Relaxed point defects in LuNbO4 (C2/c)

Each is one defect in a periodic cell, named by the atoms that it adds and removes. Nearby atoms may have rearranged, and its site needn't be the most stable one. Unless it was free, the lattice is the bulk crystal's, which may come from another functional.

One interstitial Cu atom (CuLu10Nb10O40, charge +3, atomic moments summing to 1.9 μB), loosely relaxed in r2SCAN:
61
Lattice="7.1217 5.4164 3.7574 7.1217 -5.4164 3.7574 3.291 5.4164 -7.4856" pbc="T T T"
O 4.073 5.154 -6.365
O 5.779 3.077 -4.91
O 6.099 5.772 -4.817
Lu 7.768 4.083 -4.654
Nb 4.274 4.174 -4.704
O 2.808 3.066 -4.347
O 7.604 2.442 -2.967
O 11.074 7.833 -3.009
O 11.457 5.149 -2.947
Nb 6.15 1.263 -2.805
Lu 9.593 1.413 -2.781
Nb 9.579 6.683 -2.802
O 7.625 5.149 -2.702
O 11.58 2.423 -2.556
O 8.082 7.792 -2.539
O 4.612 2.246 -2.429
O 6.167 0.303 -1.1
O 9.382 3.187 -1.061
Lu 11.48 4.103 -1.053
O 9.686 5.791 -1.107
Lu 7.884 -1.441 -0.964
Nb 7.791 4.298 -1.012
Lu 4.373 3.982 -0.867
Nb 14.891 4.205 -0.905
O 9.453 0.228 -0.839
O 2.567 0.377 -0.708
O 6.084 5.729 -0.717
O 12.961 5.804 -0.734
O 6.444 3.093 -0.577
O 13.393 3.099 -0.619
O 11.048 2.177 0.617
O 4.171 2.386 0.712
O 11.516 -0.391 0.824
O 15.058 5.136 0.781
O 4.627 -0.261 0.883
O 8.269 4.874 0.874
Nb 9.683 0.814 0.965
Nb 2.671 1.278 0.976
Lu 6.199 1.41 0.975
Lu 13.175 1.411 0.954
Cu 9.687 3.505 0.969
Lu 9.691 6.809 0.97
O 7.857 -0.398 1.107
O 11.112 4.867 1.072
O 8.321 2.175 1.308
O 9.448 -2.351 2.521
O 5.979 3.105 2.538
O 12.939 3.089 2.501
O 9.913 0.227 2.77
Nb 7.976 -1.25 2.877
O 6.149 0.351 2.989
O 9.978 3.19 2.979
Lu 7.885 4.108 2.99
Nb 11.588 4.28 2.965
O 6.466 -2.35 3.055
O 14.767 2.24 4.358
Nb 13.216 1.283 4.738
Lu 9.771 1.412 4.711
O 11.43 -0.264 4.903
O 11.756 2.473 4.856
O 13.52 0.393 6.417

One interstitial Cu atom (CuLu10Nb10O40, atomic moments summing to 0.9 μB), loosely relaxed in r2SCAN:
61
Lattice="7.1217 5.4164 3.7574 7.1217 -5.4164 3.7574 3.291 5.4164 -7.4856" pbc="T T T"
O 4.096 5.106 -6.389
O 5.731 3.09 -4.967
O 6.131 5.749 -4.807
Nb 4.249 4.206 -4.671
Lu 7.762 4.026 -4.649
O 2.793 3.066 -4.331
O 7.529 2.31 -3.106
O 11.026 7.758 -3.028
O 4.459 5.034 -2.931
O 11.434 5.102 -2.931
Nb 6.079 1.17 -2.802
Lu 9.58 1.387 -2.781
Nb 9.551 6.609 -2.782
O 7.657 5.094 -2.673
O 4.614 2.285 -2.46
O 11.622 2.346 -2.542
O 8.084 7.737 -2.471
O 9.327 3.116 -1.308
O 6.232 0.318 -1.054
O 9.731 5.749 -1.062
Lu 11.438 4.007 -1.007
Nb 7.852 4.249 -0.953
Lu 7.879 -1.419 -0.925
O 9.471 0.253 -0.855
Lu 4.367 4.003 -0.906
Nb 14.881 4.22 -0.907
O 2.524 0.342 -0.759
O 6.018 5.736 -0.761
O 12.992 5.737 -0.777
O 6.431 3.089 -0.594
O 13.428 3.069 -0.632
O 11.157 2.242 0.514
O 4.156 2.334 0.649
O 8.118 5.017 0.843
O 15.041 5.077 0.815
O 4.58 -0.31 0.867
Nb 9.675 0.962 0.962
Nb 2.69 1.201 0.959
Lu 6.21 1.397 0.977
Lu 13.147 1.397 0.961
Cu 9.714 3.621 1.028
Lu 9.688 6.812 0.967
O 7.782 -0.389 1.105
O 11.289 5.038 1.092
O 8.193 2.24 1.398
O 9.457 -2.345 2.497
O 12.94 3.086 2.52
O 5.926 3.073 2.557
Nb 7.99 -1.221 2.844
O 9.893 0.261 2.777
Lu 7.907 4.011 2.939
Nb 11.536 4.268 2.903
O 6.102 0.327 2.986
O 6.504 -2.338 3.118
O 10.03 3.129 3.201
O 14.76 2.276 4.389
Nb 13.273 1.19 4.729
Lu 9.777 1.395 4.701
O 11.438 -0.326 4.864
O 11.823 2.334 5.012
O 13.489 0.321 6.448

One interstitial Cu atom (CuLu10Nb10O40, charge +2, atomic moments summing to 0.9 μB), loosely relaxed in r2SCAN:
61
Lattice="7.1217 5.4164 3.7574 7.1217 -5.4164 3.7574 3.291 5.4164 -7.4856" pbc="T T T"
O 4.103 5.072 -6.407
O 5.718 3.037 -4.91
O 6.139 5.704 -4.848
Lu 7.745 4.004 -4.659
Nb 4.229 4.171 -4.701
O 2.741 3.056 -4.406
O 7.543 2.333 -3.062
O 11.053 7.751 -3.078
O 11.492 5.07 -2.957
Nb 6.057 1.226 -2.822
Lu 9.562 1.355 -2.796
Nb 9.561 6.637 -2.795
O 7.631 5.07 -2.634
O 4.581 2.327 -2.48
O 11.58 2.333 -2.529
O 8.069 7.751 -2.513
O 9.354 3.036 -1.205
O 6.184 0.351 -1.069
O 9.735 5.723 -1.104
Lu 7.828 -1.41 -0.925
Lu 4.356 3.999 -0.932
Lu 11.379 4.004 -0.933
Nb 7.912 4.186 -0.947
Nb 14.896 4.171 -0.89
O 9.421 0.273 -0.844
O 2.527 0.35 -0.795
O 13.407 3.037 -0.684
O 12.984 5.704 -0.744
O 6.399 3.146 -0.587
O 4.129 2.325 0.614
O 11.145 2.255 0.558
O 11.5 -0.365 0.759
Nb 9.637 1.149 0.839
Lu 13.25 1.352 0.804
O 7.99 5.103 0.77
O 15.021 5.073 0.815
O 4.585 -0.27 0.856
Lu 9.653 6.838 0.913
Nb 2.653 1.225 0.959
Lu 6.18 1.421 0.981
O 11.248 5.149 1.038
O 7.841 -0.313 1.123
O 8.251 2.328 1.262
O 9.434 -2.27 2.479
O 5.97 3.055 2.54
O 12.832 3.156 2.471
O 10.029 0.493 2.708
Nb 7.921 -1.23 2.84
Cu 11.477 1.786 2.827
Lu 8.005 4.005 2.819
Nb 11.477 4.508 2.826
O 12.923 0.493 2.944
O 6.096 0.306 2.999
O 6.479 -2.381 3.095
O 10.123 3.156 3.178
O 14.703 2.328 4.388
Nb 13.318 1.148 4.812
Lu 9.703 1.351 4.847
O 11.453 -0.367 4.892
O 11.808 2.253 5.092
O 13.535 0.272 6.495

One interstitial Cu atom (CuLu24Nb24O96, charge +1), loosely relaxed in r2SCAN:
145
Lattice="0.3237 -5.4164 11.2372 -7.0138 10.8328 -0.0117 -7.0138 -10.8328 -0.0117" pbc="T T T"
O -6.401 -3.095 0.595
O -9.893 2.335 0.623
O -2.883 2.318 0.619
O -6.4 7.735 0.64
O -5.962 -5.755 0.782
O -9.443 -0.313 0.836
O -2.458 -0.342 0.78
O -5.966 5.074 0.779
Lu -7.861 -9.434 0.939
Nb -7.865 -4.222 0.916
Lu -11.367 -4.022 0.925
Lu -4.361 -4.032 0.933
Nb -11.363 1.217 0.948
Nb -4.353 1.189 0.921
Lu -7.856 1.397 0.943
Nb -7.876 6.596 0.919
O -9.743 -5.746 1.063
O -13.265 -0.318 1.098
O -6.248 -0.333 1.063
O -9.75 5.079 1.066
O -5.823 -8.498 1.248
O -9.327 -3.079 1.221
O -2.317 -3.101 1.246
O -5.815 2.325 1.232
O -8.085 -7.732 2.473
O -11.595 -2.316 2.486
O -4.588 -2.322 2.477
O -8.085 3.098 2.484
O -7.66 -5.073 2.64
O -4.16 0.335 2.644
O -7.673 5.753 2.643
O -11.173 0.342 2.663
Lu -6.047 -6.803 2.803
Nb -9.557 -6.612 2.774
Lu -9.555 -1.385 2.821
Lu -2.548 -1.394 2.798
Nb -13.065 -1.197 2.819
Nb -6.055 -1.195 2.787
Lu -6.05 4.026 2.786
Nb -9.555 4.221 2.795
O -11.451 -5.073 2.929
O -7.945 -10.497 2.951
O -4.432 -5.082 2.953
O -7.936 0.34 2.955
O -4.008 -7.74 3.126
O -7.519 -2.324 3.104
O -0.51 -2.317 3.134
O -4.011 3.1 3.109
O -6.28 -8.517 4.359
O -9.785 -3.087 4.356
O -2.779 -3.095 4.362
O -6.28 2.325 4.356
O -5.855 -11.171 4.548
O -2.345 -5.756 4.536
O -9.357 -5.736 4.493
O -5.862 -0.343 4.514
Nb -11.259 -4.207 4.649
Nb -7.739 -9.65 4.674
Nb -4.24 -4.231 4.678
Lu -7.744 -4.017 4.653
Nb -7.74 1.189 4.68
Lu -11.249 1.39 4.676
Lu -4.242 1.382 4.656
Lu -7.755 6.809 4.661
O -6.137 -5.76 4.822
O -9.637 -0.332 4.825
O -2.627 -0.347 4.814
O -6.155 5.097 4.78
O -9.211 -8.513 4.95
O -12.727 -3.086 4.974
O -5.709 -3.103 4.983
O -9.204 2.32 4.998
O -4.466 -7.742 6.239
O -7.985 -2.331 6.231
O -0.964 -2.343 6.243
O -4.475 3.116 6.173
O -7.57 -10.515 6.402
Lu -9.377 -6.799 6.421
O -11.079 -5.077 6.372
O -4.048 -5.094 6.405
O -7.545 0.329 6.408
Nb -5.93 -6.614 6.544
Lu -5.946 -1.41 6.525
Nb -9.447 -1.195 6.547
Nb -2.44 -1.225 6.523
Nb -5.958 4.249 6.489
Lu -5.941 -12.231 6.558
Lu -2.427 -6.814 6.553
O -7.841 -5.079 6.679
O -11.342 0.332 6.692
O -4.355 0.288 6.65
O -7.797 5.739 6.697
O -7.398 -7.746 6.849
O -10.914 -2.323 6.864
O -3.903 -2.349 6.856
O -7.379 3.097 6.877
O -9.7 -8.611 7.999
O -13.186 -3.13 8.091
O -6.175 -3.103 8.104
O -9.68 2.315 8.097
O -5.768 -5.754 8.277
O -2.285 -0.376 8.267
O -9.253 -0.348 8.274
O -5.689 5.01 8.298
Nb -4.139 -9.641 8.426
Lu -7.645 -9.46 8.407
Nb -7.634 -4.228 8.403
Nb -0.641 -4.226 8.44
Lu -11.146 -4.01 8.415
Lu -4.137 -4.041 8.417
Nb -4.148 1.028 8.415
Lu -7.653 1.375 8.422
Cu -11.118 -7.214 8.483
O -9.563 -5.801 8.541
O -6.034 -11.182 8.567
O -2.516 -5.757 8.567
O -5.976 -0.373 8.569
O -5.613 -8.517 8.735
O -9.108 -3.121 8.736
O -2.099 -3.105 8.739
O -5.604 2.22 8.814
O -7.904 -7.737 9.951
O -11.381 -2.324 9.968
O -4.364 -2.343 9.979
O -7.894 3.084 9.983
O -3.944 -10.499 10.149
O -7.498 -5.096 10.143
O -0.429 -5.083 10.161
O -3.911 0.301 10.18
Nb -5.834 -12.028 10.296
Lu -5.842 -6.814 10.287
Nb -2.35 -6.616 10.297
Lu -9.344 -1.395 10.291
Lu -2.321 -1.405 10.307
Nb -5.833 -1.228 10.312
O -7.732 -10.5 10.426
Nb -9.298 -6.562 10.357
O -4.222 -5.092 10.434
O -7.717 0.316 10.427
Lu -5.928 4.04 10.422
O -11.203 -5.065 10.461
O -7.299 -13.163 10.602
O -10.812 -7.695 10.63
O -3.81 -7.746 10.607
O -7.306 -2.344 10.6
